Relaxed structures from a DFT study of Sn on Ga's site next to interstitial O in InGaZnO4 (P2/m); Ga and Zn ordered in rows

They can include metastable forms, forms that only their symmetry keeps from distorting, and reference structures, such as a clean host or a free molecule. Many lattices were held, and may come from another functional. Learned potentials proposed many of the starting structures, and made any amorphous part.

A supercell with the defect (11 Ga, 12 In, 49 O, 1 Sn and 12 Zn atoms, charge -1), relaxed in r2SCAN:
85
Lattice="1.6403 4.7527 -8.5799 1.5974 -6.6892 -8.6074 -9.9304 5.6838 -0.0275" pbc="T T T"
Ga -1.72 0.89 -17.143
O -4.881 2.753 -17.107
O -0.12 -0.081 -16.965
O -6.31 3.598 -15.088
O -1.746 0.881 -15.016
Zn -0.074 -0.098 -14.681
Ga -4.825 2.718 -14.596
O 1.491 -1.062 -14.342
O -3.355 -0.102 -12.829
O -4.945 2.809 -12.705
O -6.593 5.72 -12.743
O 1.628 -2.979 -12.595
O -0.097 0.047 -12.623
O -1.718 2.877 -12.593
In -0.017 -1.905 -11.659
In -5.015 0.882 -11.687
In -1.718 0.926 -11.65
In 1.598 0.953 -11.668
In -6.68 3.745 -11.698
In -3.339 3.773 -11.356
O -1.725 -1.004 -10.655
O -6.684 7.543 -10.66
O -0.093 -3.802 -10.589
O -4.974 -0.977 -10.555
O 1.645 -0.934 -10.558
O -3.383 1.726 -10.636
O -5.128 4.739 -10.638
O -6.64 1.849 -10.52
O -0.032 1.904 -10.501
O -1.575 4.783 -10.495
O -3.351 3.761 -8.843
Zn -1.72 -0.915 -8.688
Zn -6.604 7.542 -8.68
Zn -0.104 -3.709 -8.611
Ga -4.981 -1.023 -8.602
Ga 1.617 -0.912 -8.615
Ga -6.675 1.84 -8.606
Zn -3.392 1.839 -8.638
Ga -0.039 1.908 -8.57
Zn -5.04 4.686 -8.649
Zn -8.224 10.335 -8.607
Ga -1.744 4.694 -8.537
O -3.359 -1.978 -8.411
O -0.004 -1.734 -8.386
O -5.085 0.848 -8.368
O -6.763 3.72 -8.38
O -8.339 6.643 -8.399
O -8.308 0.914 -8.337
O -0.073 3.774 -8.34
O -1.657 1.002 -8.245
O -4.914 6.618 -8.242
O -2.071 4.514 -6.634
O -0.003 -3.46 -6.483
O -4.956 -1.068 -6.473
O -8.322 4.807 -6.453
O -6.686 1.827 -6.44
O -3.383 1.869 -6.358
O -0.066 1.882 -6.409
O -4.998 4.679 -6.393
O -1.667 -0.863 -6.296
O -6.518 7.579 -6.313
Sn -8.452 0.823 -6.194
Ga -0.016 -1.703 -6.089
Ga -1.697 1.007 -6.109
Zn -0.072 3.798 -6.061
Ga -4.926 6.578 -6.144
Zn -3.277 -1.957 -5.981
Zn -5.035 0.827 -5.975
Ga -3.489 3.683 -5.954
Zn -6.727 3.765 -6.039
Zn -8.277 6.716 -6.027
O -0.007 -1.852 -4.157
O -1.68 0.986 -4.171
O -6.604 3.798 -4.067
O -3.342 3.764 -4.103
O -8.266 6.635 -4.051
O -4.947 0.894 -4.006
In -1.667 -0.949 -3.054
In -6.619 1.881 -3.049
In -3.31 1.884 -2.972
In -0.013 1.884 -2.957
In -8.269 4.734 -2.986
In -4.969 4.742 -3.007
O -0.032 -0.017 -1.995
O -4.99 2.83 -1.898

A supercell with the defect (11 Ga, 12 In, 49 O, 1 Sn and 12 Zn atoms, charge -1), relaxed in PBEsol:
85
Lattice="1.6403 4.7527 -8.5799 1.5974 -6.6892 -8.6074 -9.9304 5.6838 -0.0275" pbc="T T T"
Ga -1.719 0.891 -17.143
O -4.88 2.752 -17.077
O -0.118 -0.081 -16.963
O -6.337 3.586 -15.093
O -1.743 0.883 -15.017
Zn -0.071 -0.095 -14.678
Ga -4.834 2.719 -14.618
O 1.489 -1.06 -14.275
O -3.355 -0.099 -12.824
O -4.949 2.812 -12.717
O -6.584 5.728 -12.734
O 1.628 -2.989 -12.594
O -0.104 0.051 -12.62
O -1.716 2.875 -12.595
In -0.014 -1.905 -11.666
In -5.017 0.885 -11.693
In 1.597 0.951 -11.67
In -6.68 3.745 -11.705
In -1.72 0.926 -11.641
In -3.34 3.774 -11.373
O -1.724 -1.008 -10.651
O -6.683 7.549 -10.657
O -0.094 -3.802 -10.588
O -4.982 -0.978 -10.558
O 1.646 -0.936 -10.561
O -3.388 1.733 -10.636
O -5.124 4.736 -10.637
O -6.639 1.85 -10.52
O -0.031 1.904 -10.499
O -1.579 4.782 -10.499
O -3.352 3.758 -8.832
Zn -1.718 -0.917 -8.688
Zn -6.603 7.542 -8.683
Zn -0.103 -3.711 -8.616
Ga -4.981 -1.022 -8.606
Ga 1.618 -0.912 -8.619
Ga -6.675 1.841 -8.606
Zn -3.39 1.839 -8.64
Ga -0.039 1.909 -8.569
Zn -5.036 4.689 -8.65
Zn -8.222 10.335 -8.61
Ga -1.745 4.694 -8.542
O -3.359 -1.975 -8.405
O -0.002 -1.736 -8.379
O -5.081 0.85 -8.364
O -6.758 3.724 -8.375
O -8.335 6.643 -8.394
O -8.31 0.912 -8.34
O -0.071 3.777 -8.338
O -1.658 0.998 -8.246
O -4.916 6.62 -8.243
O -2.055 4.523 -6.631
O -0.027 -3.472 -6.494
O -4.959 -1.061 -6.468
O -8.321 4.801 -6.45
O -6.683 1.83 -6.446
O -3.38 1.871 -6.359
O -0.065 1.886 -6.413
O -4.994 4.682 -6.396
O -1.67 -0.866 -6.3
O -6.522 7.574 -6.312
Sn -8.456 0.823 -6.189
Ga -0.018 -1.711 -6.1
Ga -1.694 1.005 -6.106
Zn -0.068 3.803 -6.058
Ga -4.924 6.582 -6.138
Zn -3.285 -1.955 -5.98
Zn -5.034 0.833 -5.976
Ga -3.479 3.689 -5.962
Zn -6.722 3.767 -6.042
Zn -8.28 6.71 -6.029
O -0.007 -1.859 -4.163
O -1.677 0.98 -4.168
O -6.601 3.798 -4.071
O -3.337 3.768 -4.108
O -8.27 6.635 -4.056
O -4.946 0.898 -4.01
In -1.666 -0.953 -3.054
In -6.614 1.884 -3.041
In -3.308 1.885 -2.98
In -0.012 1.88 -2.95
In -8.269 4.732 -3.004
In -4.968 4.744 -3.009
O -0.027 -0.024 -1.992
O -4.985 2.833 -1.9

A supercell with the defect (11 Ga, 12 In, 49 O, 1 Sn and 12 Zn atoms, charge -1), relaxed in RPBE:
85
Lattice="1.6403 4.7527 -8.5799 1.5974 -6.6892 -8.6074 -9.9304 5.6838 -0.0275" pbc="T T T"
Ga -1.713 0.889 -17.135
O -0.106 -0.081 -16.963
O -4.867 2.745 -17.019
O -6.366 3.579 -15.08
O -1.747 0.879 -15.018
Zn -0.06 -0.096 -14.672
Ga -4.83 2.717 -14.661
O 1.505 -1.047 -14.126
O -3.356 -0.098 -12.817
O -4.943 2.817 -12.743
O -6.547 5.757 -12.737
O 1.632 -3.034 -12.604
O -0.137 0.084 -12.624
O -1.729 2.878 -12.592
In -6.682 3.746 -11.751
In -0.006 -1.898 -11.713
In -5.024 0.889 -11.709
In 1.599 0.95 -11.695
In -1.732 0.935 -11.609
In -3.348 3.777 -11.383
O -6.691 7.556 -10.653
O -0.093 -3.788 -10.593
O -4.991 -0.98 -10.553
O -1.709 -1.016 -10.647
O 1.647 -0.939 -10.585
O -3.41 1.739 -10.623
O -5.135 4.724 -10.636
O -6.638 1.854 -10.526
O -0.025 1.908 -10.498
O -1.577 4.78 -10.499
O -3.35 3.764 -8.8
Zn -1.719 -0.912 -8.685
Zn -6.601 7.533 -8.682
Zn -0.104 -3.701 -8.629
Ga -4.971 -1.019 -8.607
Ga 1.624 -0.909 -8.643
Ga -6.683 1.838 -8.613
Zn -3.403 1.841 -8.624
Ga -0.04 1.914 -8.57
Zn -5.047 4.682 -8.648
Zn -8.213 10.326 -8.613
Ga -1.74 4.698 -8.546
O -3.353 -1.977 -8.407
O 0.005 -1.729 -8.368
O -5.09 0.849 -8.361
O -6.767 3.72 -8.379
O -8.336 6.642 -8.4
O -8.323 0.902 -8.35
O -1.661 1.005 -8.261
O -0.067 3.786 -8.335
O -4.911 6.615 -8.259
O -2.027 4.542 -6.612
O -0.047 -3.486 -6.495
O -4.946 -1.052 -6.463
O -6.694 1.824 -6.453
O -3.381 1.873 -6.359
O -0.069 1.886 -6.42
O -4.994 4.679 -6.398
O -8.314 4.802 -6.443
O -1.675 -0.864 -6.304
O -6.523 7.56 -6.311
Sn -8.464 0.823 -6.184
Ga -0.016 -1.709 -6.125
Ga -1.694 1.008 -6.102
Zn -0.062 3.817 -6.055
Ga -4.923 6.575 -6.131
Zn -3.279 -1.964 -5.974
Zn -5.044 0.837 -5.967
Ga -3.469 3.695 -5.979
Zn -6.724 3.758 -6.039
Zn -8.287 6.715 -6.033
O -0.006 -1.863 -4.181
O -1.673 0.976 -4.166
O -6.583 3.795 -4.071
O -3.33 3.773 -4.12
O -8.277 6.63 -4.06
O -4.941 0.904 -4.006
In -1.666 -0.96 -3.065
In -6.603 1.89 -3.013
In -3.301 1.89 -2.982
In -8.264 4.725 -3.029
In -4.96 4.747 -3.003
In -0.012 1.866 -2.925
O -0.02 -0.046 -1.987
O -4.973 2.837 -1.893
